Relaxed surfaces of IrBa5O8 (P-1)

Miller indices refer to the conventional cell with roughly a = 6.5 Å, b = 6.1 Å, c = 7.3 Å, alpha = 64.7°, beta = 90.4°, gamma = 90.2°. A slab's termination, or an adsorbate's site, needn't be the most stable one. Unless it was free, the lattice is the bulk crystal's, which may come from another functional.

A (10-1) slab (20 Ba, 4 Ir and 32 O atoms), relaxed in r2SCAN with the first 22 atoms held:
56
Lattice="9.7129 0 0 3.6795 11.5497 0 0 0 25.1029" pbc="T T F"
Ba 6.331 0.996 9.869
Ba 8.171 6.771 9.869
O 9.377 1.534 10.092
O 10.426 4.708 10.118
O 3.399 5.301 10.087
O 11.217 7.309 10.092
O 12.265 10.482 10.118
O 5.238 11.076 10.087
Ba 2.341 2.37 10.247
Ba 4.181 8.145 10.247
Ba 8.481 3.561 11.302
Ba 10.32 9.336 11.302
Ba 4.907 4.752 12.357
Ba 6.747 10.527 12.357
O 3.85 1.821 12.516
O 6.536 2.415 12.485
O 7.584 5.589 12.512
O 5.689 7.596 12.516
O 8.375 8.19 12.485
O 9.424 11.363 12.512
Ba 8.79 0.352 12.735
Ba 10.63 6.127 12.735
Ba 3.095 2.184 6.753
Ba 11.193 9.094 7.849
O 8.201 0.501 7.925
O 1.233 1.109 7.863
Ba 9.268 3.417 7.897
O 2.219 4.161 7.86
O 10.035 6.196 7.906
O 3.004 6.881 7.926
O 4.002 9.976 7.929
Ba 5.098 5.212 8.164
Ba 6.686 10.016 8.196
O 4.341 1.893 8.645
O 6.133 7.583 8.816
Ir 1.849 5.777 8.945
Ir 3.686 11.542 8.938
O 7.27 4.331 9.079
O 9.056 9.866 9.071
O 9.744 3.026 13.531
O 11.531 8.567 13.522
Ir 5.401 1.356 13.665
Ir 7.239 7.12 13.66
O 2.953 5.313 13.787
O 4.745 10.994 13.958
Ba 2.403 2.883 14.408
Ba 3.99 7.69 14.438
O 4.172 0.239 14.739
O 6.919 0.846 14.679
O 5.087 2.922 14.673
O 6.083 6.017 14.678
O 8.767 6.698 14.697
O 6.869 8.734 14.745
Ba 9.533 9.481 14.705
Ba 7.609 3.805 14.754
Ba 5.992 10.714 15.85

A (10-1) slab (20 Ba, 4 Ir and 32 O atoms), relaxed in r2SCAN with the first 17 atoms held:
56
Lattice="9.7129 0 0 3.6795 11.5497 0 0 0 25.1029" pbc="T T F"
Ba 3.095 2.184 6.753
Ba 11.193 9.094 7.849
O 8.201 0.501 7.925
O 1.233 1.109 7.863
Ba 9.268 3.417 7.897
O 2.219 4.161 7.86
O 10.035 6.196 7.906
O 3.004 6.881 7.926
O 4.002 9.976 7.929
Ba 5.098 5.212 8.164
Ba 6.686 10.016 8.196
O 4.341 1.893 8.645
O 6.133 7.583 8.816
Ir 1.849 5.777 8.945
Ir 3.686 11.542 8.938
O 7.27 4.331 9.079
O 9.056 9.866 9.071
Ba 6.267 0.903 9.748
Ba 8.214 6.808 9.814
O 9.411 1.556 10.091
O 10.428 4.654 10.099
O 3.421 5.299 10.097
O 11.177 7.294 10.1
O 12.239 10.5 10.119
O 5.258 11.04 10.106
Ba 2.349 2.406 10.227
Ba 4.135 8.179 10.22
Ba 8.408 3.564 11.267
Ba 10.345 9.324 11.322
Ba 4.866 4.674 12.313
O 3.767 1.795 12.415
O 6.503 2.335 12.37
O 7.528 5.657 12.408
O 8.225 8.314 12.427
Ba 6.64 10.58 12.361
O 5.508 7.608 12.451
O 9.318 11.291 12.499
Ba 10.477 6.046 12.788
Ba 8.817 0.509 12.923
Ir 5.346 1.336 13.583
O 9.628 3.13 13.563
Ir 7.1 7.175 13.55
O 11.432 8.511 13.592
O 2.861 5.253 13.751
O 4.842 11.5 14.125
Ba 2.314 2.741 14.363
O 5.032 2.94 14.539
Ba 3.848 7.492 14.472
O 6.865 0.89 14.636
O 6.002 6.001 14.571
O 8.621 6.791 14.63
O 4.157 0.277 14.738
O 6.666 8.76 14.666
Ba 9.423 9.459 14.677
Ba 7.506 3.854 14.757
Ba 6.013 10.729 15.911

A (10-1) slab with H added as an adsorbate (20 Ba, 1 H, 4 Ir and 32 O atoms, net moment 1 μB), relaxed in r2SCAN with the first 17 atoms held:
57
Lattice="9.7129 0 0 3.6795 11.5497 0 0 0 25.1029" pbc="T T F"
Ba 3.095 2.184 6.753
Ba 11.193 9.094 7.849
O 8.201 0.501 7.925
O 1.233 1.109 7.863
Ba 9.268 3.417 7.897
O 2.219 4.161 7.86
O 10.035 6.196 7.906
O 3.004 6.881 7.926
O 4.002 9.976 7.929
Ba 5.098 5.212 8.164
Ba 6.686 10.016 8.196
O 4.341 1.893 8.645
O 6.133 7.583 8.816
Ir 1.849 5.777 8.945
Ir 3.686 11.542 8.938
O 7.27 4.331 9.079
O 9.056 9.866 9.071
Ba 6.271 0.968 9.73
Ba 8.207 6.78 9.845
O 9.42 1.551 10.084
O 10.437 4.662 10.118
O 3.423 5.326 10.099
O 11.172 7.315 10.106
O 12.242 10.502 10.118
O 5.251 11.025 10.106
Ba 2.357 2.394 10.249
Ba 4.122 8.16 10.218
Ba 8.462 3.527 11.305
Ba 10.261 9.424 11.254
O 8.984 11.384 12.217
Ba 4.965 4.685 12.297
Ba 6.518 10.265 12.324
O 3.74 2.102 12.44
O 6.52 2.286 12.398
O 7.704 5.561 12.426
O 5.693 7.559 12.437
O 8.417 8.314 12.483
Ba 10.567 6.147 12.712
Ba 8.825 0.496 12.887
Ir 5.226 1.298 13.483
O 9.721 2.824 13.632
Ir 7.249 7.092 13.591
O 11.579 8.666 13.599
H 12.291 9.327 13.72
O 2.92 5.321 13.751
O 4.267 10.395 14.039
O 3.849 0.27 14.517
O 6.658 0.483 14.452
Ba 2.455 2.988 14.478
O 6.057 5.82 14.552
Ba 4.182 7.455 14.575
O 5.129 2.785 14.655
O 8.748 6.698 14.664
Ba 9.266 9.55 14.684
Ba 7.555 3.848 14.77
O 6.76 8.694 14.818
Ba 5.773 10.643 15.778

A (10-1) slab with H added as an adsorbate (20 Ba, 1 H, 4 Ir and 32 O atoms), relaxed in r2SCAN with the first 17 atoms held:
57
Lattice="9.7129 0 0 3.6795 11.5497 0 0 0 25.1029" pbc="T T F"
Ba 3.095 2.184 6.753
Ba 11.193 9.094 7.849
O 8.201 0.501 7.925
O 1.233 1.109 7.863
Ba 9.268 3.417 7.897
O 2.219 4.161 7.86
O 10.035 6.196 7.906
O 3.004 6.881 7.926
O 4.002 9.976 7.929
Ba 5.098 5.212 8.164
Ba 6.686 10.016 8.196
O 4.341 1.893 8.645
O 6.133 7.583 8.816
Ir 1.849 5.777 8.945
Ir 3.686 11.542 8.938
O 7.27 4.331 9.079
O 9.056 9.866 9.071
Ba 6.283 0.934 9.749
Ba 8.189 6.787 9.828
O 9.417 1.559 10.082
O 10.434 4.656 10.114
O 3.426 5.286 10.09
O 11.179 7.279 10.119
O 12.222 10.495 10.112
O 5.251 11.039 10.108
Ba 2.374 2.448 10.244
Ba 4.134 8.192 10.228
Ba 8.431 3.547 11.28
Ba 10.258 9.306 11.263
Ba 4.948 4.77 12.281
O 8.17 8.366 12.338
Ba 6.668 10.743 12.342
O 3.881 1.95 12.419
O 6.659 2.283 12.365
O 5.467 7.568 12.396
O 7.608 5.64 12.505
O 9.284 11.299 12.451
Ba 10.504 6.077 12.796
Ba 8.666 0.055 12.853
Ir 7.115 7.282 13.531
O 11.651 9.061 13.541
Ir 5.434 1.374 13.565
O 9.83 3.413 13.699
O 2.926 5.384 13.746
H 9.952 2.45 13.804
O 1.109 0.473 14.061
Ba 3.909 7.63 14.435
Ba 2.703 2.905 14.522
O 5.237 3.062 14.534
O 6.592 8.952 14.546
O 6.861 0.775 14.626
O 8.726 6.971 14.604
O 6.052 6.171 14.661
Ba 9.406 9.613 14.668
O 4.138 0.402 14.758
Ba 7.498 4.133 14.838
Ba 5.904 10.928 15.788

A (10-1) slab with H added as an adsorbate (20 Ba, 1 H, 4 Ir and 32 O atoms, net moment 1 μB), relaxed in r2SCAN with the first 17 atoms held:
57
Lattice="9.7129 0 0 3.6795 11.5497 0 0 0 25.1029" pbc="T T F"
Ba 3.095 2.184 6.753
Ba 11.193 9.094 7.849
O 8.201 0.501 7.925
O 1.233 1.109 7.863
Ba 9.268 3.417 7.897
O 2.219 4.161 7.86
O 10.035 6.196 7.906
O 3.004 6.881 7.926
O 4.002 9.976 7.929
Ba 5.098 5.212 8.164
Ba 6.686 10.016 8.196
O 4.341 1.893 8.645
O 6.133 7.583 8.816
Ir 1.849 5.777 8.945
Ir 3.686 11.542 8.938
O 7.27 4.331 9.079
O 9.056 9.866 9.071
Ba 6.268 0.913 9.747
Ba 8.199 6.789 9.832
O 9.413 1.555 10.089
O 10.434 4.658 10.103
O 3.424 5.303 10.096
O 11.175 7.292 10.105
O 12.237 10.501 10.119
O 5.254 11.036 10.111
Ba 2.349 2.406 10.225
Ba 4.136 8.177 10.22
Ba 8.419 3.579 11.269
Ba 10.341 9.324 11.31
O 6.506 2.331 12.344
Ba 4.89 4.716 12.3
O 3.769 1.81 12.392
O 5.512 7.605 12.422
Ba 6.626 10.554 12.38
O 7.551 5.608 12.463
O 8.299 8.278 12.545
O 9.291 11.293 12.474
Ba 10.492 6.073 12.796
Ba 8.842 0.493 12.874
O 9.653 3.103 13.548
Ir 5.337 1.35 13.551
Ir 7.073 7.201 13.571
O 11.459 8.588 13.595
O 2.878 5.298 13.74
O 4.854 11.52 14.092
Ba 2.324 2.75 14.344
O 5.04 2.957 14.508
Ba 3.87 7.547 14.461
O 6.86 0.868 14.6
O 4.147 0.322 14.724
Ba 7.511 3.799 14.701
O 6.071 6.06 14.687
O 6.674 8.826 14.731
Ba 9.478 9.623 14.67
O 8.715 6.751 14.861
H 8.253 6.851 15.701
Ba 6 10.761 15.918

A (10-1) slab with H added as an adsorbate (20 Ba, 1 H, 4 Ir and 32 O atoms, net moment 1 μB), relaxed in r2SCAN with the first 17 atoms held:
57
Lattice="9.7129 0 0 3.6795 11.5497 0 0 0 25.1029" pbc="T T F"
Ba 3.095 2.184 6.753
Ba 11.193 9.094 7.849
O 8.201 0.501 7.925
O 1.233 1.109 7.863
Ba 9.268 3.417 7.897
O 2.219 4.161 7.86
O 10.035 6.196 7.906
O 3.004 6.881 7.926
O 4.002 9.976 7.929
Ba 5.098 5.212 8.164
Ba 6.686 10.016 8.196
O 4.341 1.893 8.645
O 6.133 7.583 8.816
Ir 1.849 5.777 8.945
Ir 3.686 11.542 8.938
O 7.27 4.331 9.079
O 9.056 9.866 9.071
Ba 6.281 0.957 9.743
Ba 8.194 6.763 9.839
O 9.41 1.554 10.085
O 10.434 4.659 10.106
O 3.424 5.317 10.097
O 11.172 7.304 10.101
O 12.236 10.501 10.116
O 5.252 11.03 10.113
Ba 2.35 2.403 10.232
Ba 4.132 8.185 10.203
Ba 8.468 3.549 11.321
Ba 10.299 9.371 11.275
Ba 4.896 4.772 12.315
O 3.711 1.943 12.415
O 6.473 2.354 12.359
O 7.576 5.594 12.443
O 5.605 7.682 12.402
Ba 6.569 10.427 12.379
O 9.175 11.342 12.404
O 8.355 8.259 12.583
Ba 10.538 6.2 12.773
Ba 8.826 0.402 12.939
Ir 5.258 1.375 13.518
O 11.413 8.603 13.54
O 9.64 2.853 13.636
Ir 7.13 7.165 13.595
O 2.876 5.346 13.735
O 4.564 10.711 14.117
Ba 2.382 2.979 14.423
Ba 3.943 7.844 14.37
O 5.041 2.957 14.549
O 3.981 0.359 14.632
O 6.743 0.783 14.577
O 6.03 6.055 14.626
Ba 7.501 3.778 14.71
Ba 9.476 9.694 14.657
O 8.715 6.583 14.857
O 6.858 8.758 14.851
H 8.373 6.924 15.69
Ba 5.984 10.701 15.919

A (10-1) slab with H added as an adsorbate (20 Ba, 1 H, 4 Ir and 32 O atoms, net moment 1 μB), relaxed in r2SCAN with the first 17 atoms held:
57
Lattice="9.7129 0 0 3.6795 11.5497 0 0 0 25.1029" pbc="T T F"
Ba 3.095 2.184 6.753
Ba 11.193 9.094 7.849
O 8.201 0.501 7.925
O 1.233 1.109 7.863
Ba 9.268 3.417 7.897
O 2.219 4.161 7.86
O 10.035 6.196 7.906
O 3.004 6.881 7.926
O 4.002 9.976 7.929
Ba 5.098 5.212 8.164
Ba 6.686 10.016 8.196
O 4.341 1.893 8.645
O 6.133 7.583 8.816
Ir 1.849 5.777 8.945
Ir 3.686 11.542 8.938
O 7.27 4.331 9.079
O 9.056 9.866 9.071
Ba 6.277 0.95 9.767
Ba 8.216 6.783 9.817
O 9.406 1.555 10.084
O 10.44 4.663 10.113
O 3.429 5.305 10.106
O 11.179 7.289 10.109
O 12.243 10.499 10.114
O 5.261 11.037 10.102
Ba 2.338 2.387 10.199
Ba 4.135 8.2 10.179
Ba 8.486 3.542 11.328
Ba 10.313 9.36 11.277
Ba 4.955 4.702 12.222
O 3.698 1.81 12.349
O 6.48 2.403 12.344
O 7.531 5.635 12.422
O 5.617 7.728 12.386
Ba 6.638 10.512 12.357
O 8.336 8.24 12.482
O 9.295 11.267 12.498
Ba 10.457 6.189 12.929
Ba 8.701 0.457 13.003
Ir 5.249 1.397 13.532
O 9.591 2.877 13.644
Ir 7.13 7.161 13.576
O 11.379 8.517 13.576
O 2.899 5.325 14.056
O 4.536 10.8 14.191
Ba 3.992 8.07 14.332
Ba 2.327 2.61 14.375
O 4.903 3.143 14.437
O 5.869 6.085 14.512
H 3.675 5.097 14.59
O 3.912 0.355 14.708
O 6.683 0.939 14.68
O 8.583 6.657 14.685
O 6.791 8.749 14.709
Ba 9.406 9.635 14.655
Ba 7.364 3.794 14.766
Ba 6.019 10.684 15.967

A (10-1) slab with H added as an adsorbate (20 Ba, 1 H, 4 Ir and 32 O atoms, net moment 1 μB), relaxed in r2SCAN with the first 17 atoms held:
57
Lattice="9.7129 0 0 3.6795 11.5497 0 0 0 25.1029" pbc="T T F"
Ba 3.095 2.184 6.753
Ba 11.193 9.094 7.849
O 8.201 0.501 7.925
O 1.233 1.109 7.863
Ba 9.268 3.417 7.897
O 2.219 4.161 7.86
O 10.035 6.196 7.906
O 3.004 6.881 7.926
O 4.002 9.976 7.929
Ba 5.098 5.212 8.164
Ba 6.686 10.016 8.196
O 4.341 1.893 8.645
O 6.133 7.583 8.816
Ir 1.849 5.777 8.945
Ir 3.686 11.542 8.938
O 7.27 4.331 9.079
O 9.056 9.866 9.071
Ba 6.278 0.926 9.735
Ba 8.209 6.797 9.843
O 9.409 1.551 10.086
O 10.442 4.657 10.112
O 3.428 5.315 10.108
O 11.176 7.294 10.105
O 12.242 10.504 10.114
O 5.26 11.035 10.101
Ba 2.341 2.382 10.209
Ba 4.13 8.197 10.173
Ba 8.464 3.544 11.306
Ba 10.33 9.354 11.302
Ba 4.948 4.713 12.225
O 6.443 2.362 12.348
O 3.685 1.823 12.39
O 7.529 5.582 12.41
O 5.622 7.735 12.357
Ba 6.632 10.46 12.361
O 8.382 8.278 12.479
O 9.268 11.325 12.489
Ba 10.432 6.163 12.913
Ba 8.738 0.48 13.008
Ir 5.269 1.374 13.549
O 9.608 2.948 13.628
Ir 7.102 7.154 13.554
O 11.392 8.477 13.588
O 2.877 5.251 14.058
O 4.594 10.933 14.191
Ba 4.037 8.014 14.35
Ba 2.267 2.591 14.375
O 4.932 2.998 14.49
O 5.759 5.986 14.464
H 3.688 5.161 14.583
O 4.001 0.347 14.683
O 6.731 0.904 14.654
O 8.535 6.65 14.692
O 6.729 8.773 14.749
Ba 9.373 9.467 14.669
Ba 7.403 3.975 14.764
Ba 6.043 10.672 15.974

A (10-1) slab (20 Ba, 4 Ir and 32 O atoms), relaxed in r2SCAN with the first 17 atoms held:
56
Lattice="9.7129 0 0 3.6795 11.5497 0 0 0 25.1029" pbc="T T F"
Ba 3.095 2.184 6.753
Ba 11.193 9.094 7.849
O 8.201 0.501 7.925
O 1.233 1.109 7.863
Ba 9.268 3.417 7.897
O 2.219 4.161 7.86
O 10.035 6.196 7.906
O 3.004 6.881 7.926
O 4.002 9.976 7.929
Ba 5.098 5.212 8.164
Ba 6.686 10.016 8.196
O 4.341 1.893 8.645
O 6.133 7.583 8.816
Ir 1.849 5.777 8.945
Ir 3.686 11.542 8.938
O 7.27 4.331 9.079
O 9.056 9.866 9.071
Ba 6.276 0.938 9.741
Ba 8.207 6.783 9.823
O 9.411 1.556 10.085
O 10.43 4.656 10.106
O 3.422 5.314 10.099
O 11.173 7.306 10.095
O 12.24 10.502 10.115
O 5.255 11.035 10.106
Ba 2.353 2.401 10.233
Ba 4.128 8.185 10.198
Ba 8.459 3.531 11.315
Ba 10.307 9.373 11.284
Ba 4.877 4.723 12.319
O 3.728 1.96 12.435
O 6.503 2.325 12.406
O 7.555 5.623 12.424
O 5.604 7.661 12.42
Ba 6.569 10.444 12.36
O 9.156 11.334 12.401
O 8.295 8.28 12.459
Ba 10.527 6.159 12.756
Ba 8.795 0.423 12.997
Ir 5.266 1.342 13.548
O 11.391 8.542 13.535
Ir 7.158 7.148 13.579
O 9.626 2.89 13.661
O 2.873 5.306 13.743
O 4.542 10.702 14.144
Ba 2.39 2.961 14.442
Ba 3.921 7.783 14.371
O 3.954 0.326 14.632
O 6.715 0.69 14.604
O 5.07 2.917 14.594
O 5.981 6.03 14.558
O 8.654 6.677 14.645
O 6.8 8.715 14.726
Ba 9.432 9.524 14.666
Ba 7.509 3.866 14.75
Ba 5.973 10.676 15.909
